Relaxed surfaces of Sr2IrBe (R3m)

Miller indices refer to the conventional cell with roughly a = 4.0 Å, c = 24.5 Å. A slab's termination, or an adsorbate's site, needn't be the most stable one. Unless it was free, the lattice is the bulk crystal's, which may come from another functional.

A (0001) slab (2 Be, 2 Ir and 4 Sr atoms), relaxed in r2SCAN+rVV10 with the first 2 atoms held:
8
Lattice="4.016 0 0 -2.008 3.4779 0 0 0 27.7303" pbc="T T F"
Sr 0 0 11.848
Sr 0 2.319 15.882
Sr 0 0 7.748
Ir 2.008 1.159 9.762
Be 0 2.319 9.776
Ir 0 0 17.968
Be 2.008 1.159 17.957
Sr 0 2.319 19.983
